Relaxed surfaces of SrO (P63/mmc)

Miller indices refer to the conventional cell with roughly a = 4.3 Å, c = 5.2 Å. A slab's termination, or an adsorbate's site, needn't be the most stable one. Unless it was free, the lattice is the bulk crystal's, which may come from another functional.

A (0001) slab (6 O and 6 Sr atoms), relaxed in r2SCAN:
12
Lattice="4.27 0 0 -2.135 3.6979 0 0 0 28.261" pbc="T T F"
Sr 0 2.465 7.726
O 2.135 1.233 7.792
O 0 2.465 10.238
Sr 2.135 1.233 10.273
Sr 0 2.465 12.842
O 2.135 1.233 12.859
Sr 2.135 1.233 15.419
O 0 2.465 15.402
O 2.135 1.233 18.023
Sr 0 2.465 17.988
Sr 2.135 1.233 20.535
O 0 2.465 20.469

A (10-10) slab (8 O and 8 Sr atoms), relaxed in r2SCAN:
16
Lattice="4.27 0 0 0 5.1444 0 0 0 27.7263" pbc="T T F"
Sr 2.135 3.858 7.739
O 2.135 1.286 7.832
Sr 0 1.286 8.942
O 0 3.858 8.89
O 0 1.286 11.425
Sr 0 3.858 11.397
Sr 2.135 1.286 12.635
O 2.135 3.858 12.618
O 2.135 1.286 15.109
Sr 2.135 3.858 15.091
Sr 0 1.286 16.33
O 0 3.858 16.302
O 0 1.286 18.836
Sr 0 3.858 18.785
O 2.135 3.858 19.894
Sr 2.135 1.286 19.988

A (11-20) slab (14 O and 14 Sr atoms), relaxed in r2SCAN:
28
Lattice="5.1444 0 0 0 7.3958 0 0 0 28.2099" pbc="T T F"
Sr 1.286 2.479 7.731
Sr 3.858 4.916 7.731
O 3.858 2.571 7.825
O 1.286 4.825 7.825
O 1.286 1.25 9.808
Sr 3.858 1.242 9.84
O 3.858 6.146 9.808
Sr 1.286 6.154 9.84
Sr 1.286 2.47 11.966
O 3.858 2.465 11.979
O 1.286 4.93 11.979
Sr 3.858 4.925 11.966
O 1.286 1.237 14.105
Sr 3.858 1.232 14.105
Sr 1.286 6.164 14.105
O 3.858 6.159 14.105
Sr 1.286 2.47 16.244
O 3.858 2.465 16.231
O 1.286 4.93 16.231
Sr 3.858 4.925 16.244
O 1.286 1.25 18.402
Sr 3.858 1.242 18.37
O 3.858 6.146 18.402
Sr 1.286 6.154 18.37
O 3.858 2.571 20.384
O 1.286 4.825 20.384
Sr 1.286 2.479 20.479
Sr 3.858 4.916 20.479

A (21-30) slab (16 O and 16 Sr atoms), relaxed in r2SCAN:
32
Lattice="5.1444 0 0 0 11.2973 0 0 0 25.6496" pbc="T T F"
Sr 1.286 8.788 7.771
O 3.858 8.708 7.879
Sr 3.858 6.392 8.216
O 1.286 6.508 8.3
Sr 1.286 1.61 9.103
O 3.858 1.583 9.188
O 1.286 10.514 9.5
Sr 3.858 10.482 9.545
Sr 1.286 5.619 10.534
O 3.858 5.626 10.504
O 1.286 3.15 10.948
Sr 3.858 3.184 10.972
Sr 1.286 9.701 11.873
O 3.858 9.701 11.898
O 1.286 7.287 12.341
Sr 3.858 7.29 12.339
Sr 1.286 2.393 13.31
O 3.858 2.397 13.309
O 1.286 11.28 13.752
Sr 3.858 11.28 13.777
Sr 1.286 6.5 14.678
O 3.858 6.533 14.702
O 1.286 4.058 15.145
Sr 3.858 4.064 15.116
Sr 1.286 10.498 16.104
O 3.858 10.467 16.15
O 1.286 8.1 16.462
Sr 3.858 8.073 16.546
O 3.858 3.176 17.35
Sr 1.286 3.292 17.434
O 1.286 0.975 17.771
Sr 3.858 0.896 17.878

A (30-31) slab (18 O and 18 Sr atoms), relaxed in r2SCAN:
36
Lattice="4.27 0 0 2.135 15.8701 0 0 0 26.7877" pbc="T T F"
O 2.135 3.897 7.949
Sr 2.135 6.198 8.289
Sr 4.27 3.416 8.74
O 2.135 8.635 9.084
O 4.27 5.853 9.445
Sr 2.135 11.036 9.575
Sr 4.27 8.282 10.131
O 2.135 13.438 10.356
O 4.27 10.758 10.731
Sr 2.135 15.822 10.808
O 4.27 2.484 11.115
Sr 4.27 13.15 11.443
Sr 4.27 5.145 11.78
O 4.27 15.678 11.959
Sr 2.135 2.326 12.358
O 4.27 7.603 12.521
O 2.135 4.812 12.937
Sr 4.27 10.109 13.137
Sr 2.135 7.318 13.651
O 4.27 12.614 13.851
O 2.135 9.823 14.267
Sr 4.27 15.101 14.43
O 2.135 1.749 14.828
Sr 2.135 12.281 15.007
Sr 2.135 4.276 15.345
O 2.135 14.943 15.672
Sr 4.27 1.604 15.98
O 2.135 6.668 16.056
O 4.27 3.989 16.432
Sr 2.135 9.144 16.657
Sr 4.27 6.39 17.212
O 2.135 11.573 17.343
O 4.27 8.791 17.703
Sr 2.135 14.011 18.048
Sr 4.27 11.228 18.499
O 4.27 13.529 18.839

A (22-41) slab (20 O and 20 Sr atoms), relaxed in r2SCAN:
40
Lattice="7.3958 0 0 3.6979 10.508 0 0 0 25.3296" pbc="T T F"
Sr 4.918 4.181 7.665
O 2.693 4.116 7.865
Sr 2.43 6.435 8.301
O 4.872 6.413 8.351
Sr 4.947 8.853 8.835
O 9.966 8.838 8.929
Sr 6.172 0.735 9.347
O 1.099 0.723 9.492
Sr 1.328 3.23 9.583
O 6.107 3.306 9.556
Sr 6.195 5.889 10.341
O 8.621 5.907 10.311
O 6.161 8.386 10.875
Sr 8.633 8.396 10.914
Sr 2.454 0.387 11.439
O 4.958 0.4 11.401
O 2.487 2.916 11.8
Sr 4.934 2.911 11.79
Sr 2.478 5.404 12.347
O 4.938 5.417 12.36
Sr 4.918 7.972 12.983
O 9.854 7.959 12.97
O 4.909 10.46 13.529
Sr 9.858 10.465 13.539
Sr 1.244 2.481 13.891
O 6.136 2.468 13.928
Sr 6.159 4.98 14.416
O 8.631 4.991 14.455
O 6.171 7.469 15.019
Sr 8.597 7.487 14.989
Sr 6.068 10.146 15.747
O 2.599 2.145 15.838
O 8.685 10.07 15.773
Sr 4.922 2.133 15.983
O 4.826 4.538 16.401
Sr 2.449 4.524 16.495
Sr 4.966 6.942 17.028
O 2.524 6.964 16.978
O 4.703 9.26 17.464
Sr 9.874 9.195 17.665

A (22-41) slab (40 O and 40 Sr atoms), relaxed in r2SCAN:
80
Lattice="7.3958 0 0 0 21.016 0 0 0 25.8523" pbc="T T F"
Sr 4.903 4.219 7.681
O 2.684 4.148 7.929
Sr 6.183 17.185 8.133
O 4.871 6.448 8.357
Sr 2.426 6.467 8.361
O 1.007 17.121 8.385
Sr 4.949 8.881 8.845
Sr 1.269 19.442 8.821
O 6.205 19.417 8.805
O 2.588 8.866 9.009
Sr 6.144 0.802 9.299
Sr 2.477 11.304 9.418
O 4.862 11.289 9.436
O 1.057 0.796 9.514
O 6.092 3.355 9.573
Sr 1.312 3.281 9.653
Sr 4.947 13.723 9.773
O 2.631 13.708 10.005
O 4.985 16.317 10.014
Sr 2.384 16.228 10.088
O 1.22 5.915 10.369
Sr 6.183 5.916 10.36
O 2.48 18.919 10.819
Sr 4.891 18.906 10.808
O 6.154 8.407 10.892
Sr 1.244 8.409 10.976
O 4.94 0.415 11.329
Sr 2.449 0.427 11.423
O 1.247 10.892 11.48
Sr 6.16 10.884 11.459
Sr 4.936 2.929 11.819
O 6.154 13.426 11.808
O 2.478 2.92 11.911
Sr 1.243 13.398 11.938
Sr 6.165 15.936 12.235
O 1.217 15.933 12.306
Sr 2.469 5.402 12.415
O 4.929 5.427 12.372
Sr 1.218 18.428 12.842
O 6.155 18.44 12.814
O 2.458 7.963 13.038
Sr 4.916 7.975 13.01
Sr 6.167 21 13.437
O 4.915 10.47 13.546
O 1.231 20.975 13.48
Sr 2.467 10.466 13.618
O 6.176 2.466 13.941
Sr 4.941 13.005 13.914
Sr 1.238 2.457 14.033
O 2.456 12.977 14.045
Sr 6.147 4.96 14.429
Sr 2.462 15.519 14.394
O 4.945 15.511 14.372
O 1.242 4.972 14.524
Sr 4.942 17.994 14.876
Sr 1.193 7.497 15.045
O 6.178 7.484 15.033
O 2.456 17.996 14.961
Sr 2.485 20.486 15.493
O 4.917 20.488 15.483
O 1.288 10.086 15.838
Sr 6.082 10.174 15.764
O 6.329 12.694 15.847
Sr 1.249 12.68 16.079
Sr 5.01 2.105 16.199
O 2.394 2.032 16.28
O 4.754 4.591 16.338
O 1.164 15.113 16.416
Sr 6.175 15.099 16.435
Sr 2.446 4.585 16.553
O 6.286 17.537 16.843
O 2.507 6.985 17.047
Sr 4.967 6.961 17.032
Sr 1.251 17.522 17.008
O 4.705 9.282 17.468
Sr 6.124 19.936 17.491
O 1.173 19.955 17.495
Sr 2.485 9.217 17.72
O 6.382 1.239 17.924
Sr 1.206 1.168 18.171
